Relaxed structures: Fm-3m ThN(100) on Fm-3m HfB12(100)

2 cells of ThN(100) on 1 of HfB12(100), with [010] along [011]; the film is strained by +0.9% and +0.9% in the plane and −0.4% along its normal. The learned potential PET-MAD placed the film on the substrate, for up to three pairs of terminations. DFT then relaxed up to 6 Å on each side of the interface, with the rest of the substrate held and the rest of the film rigid, and the same atoms of each slab alone.

The interface (36 B, 3 Hf, 10 N and 10 Th atoms), relaxed in r2SCAN+rVV10:
59
Lattice="5.2068 0 0 0 5.2068 0 0 0 35.84" pbc="T T F"
B 4.933 1.516 7.047
B 3.691 0.273 7.05
B 2.062 0.059 7.316
B 5.146 3.142 7.318
Hf 2.689 2.523 7.582
B 1.004 4.203 8.192
B 0.925 0.887 8.285
B 4.324 4.284 8.29
B 4.389 0.821 8.542
B 1.727 1.683 9.596
B 1.737 3.471 9.56
B 3.525 3.482 9.597
B 3.52 1.689 9.702
Hf 5.205 0.003 10.893
B 2.566 0.817 10.884
B 0.858 2.616 10.853
B 4.39 2.641 10.884
B 2.59 4.35 10.854
B 1.719 1.719 12.125
B 3.487 1.719 12.125
B 1.719 3.487 12.125
B 3.487 3.487 12.125
B 0.87 0.871 13.35
B 4.304 0.903 13.335
B 4.335 4.338 13.35
B 0.911 4.296 13.353
Hf 2.601 2.606 14.282
B 3.456 0.091 14.617
B 5.115 1.75 14.617
B 0.068 3.446 14.616
B 1.76 5.138 14.616
B 1.012 1.018 15.755
B 4.189 4.194 15.755
B 4.54 0.667 16.129
B 0.664 4.543 16.127
B 2.037 2.046 16.609
B 3.161 3.17 16.609
B 3.647 1.56 17.359
B 1.552 3.655 17.359
Th 1.222 1.232 18.762
Th 3.974 3.984 18.762
N 3.788 1.419 18.896
N 1.409 3.797 18.895
N 1.317 1.327 21.267
N 3.879 3.888 21.268
Th 3.888 1.318 21.353
Th 1.309 3.897 21.353
Th 1.297 1.305 23.867
N 3.901 1.305 23.867
N 1.297 3.909 23.867
Th 3.901 3.909 23.867
Th 3.904 1.301 26.357
Th 1.3 3.905 26.357
N 1.298 1.304 26.498
N 3.902 3.907 26.498
N 3.903 1.306 28.793
N 1.299 3.909 28.793
Th 1.302 1.3 28.86
Th 3.906 3.903 28.86

The strained slab of Fm-3m ThN(100) alone (10 N and 10 Th atoms), relaxed in r2SCAN+rVV10:
20
Lattice="5.2068 0 0 0 5.2068 0 0 0 23.04" pbc="T T F"
Th 1.294 1.304 6.494
N 3.897 1.304 6.486
N 1.294 3.907 6.486
Th 3.897 3.907 6.494
N 1.294 1.304 8.863
N 3.897 3.908 8.863
Th 3.897 1.304 9.02
Th 1.294 3.908 9.02
Th 1.294 1.304 11.518
N 3.898 1.304 11.518
N 1.294 3.907 11.518
Th 3.898 3.907 11.518
Th 3.901 1.3 14.008
Th 1.298 3.903 14.008
N 1.295 1.302 14.15
N 3.899 3.906 14.15
N 3.9 1.305 16.445
N 1.296 3.908 16.445
Th 1.299 1.298 16.511
Th 3.903 3.902 16.511
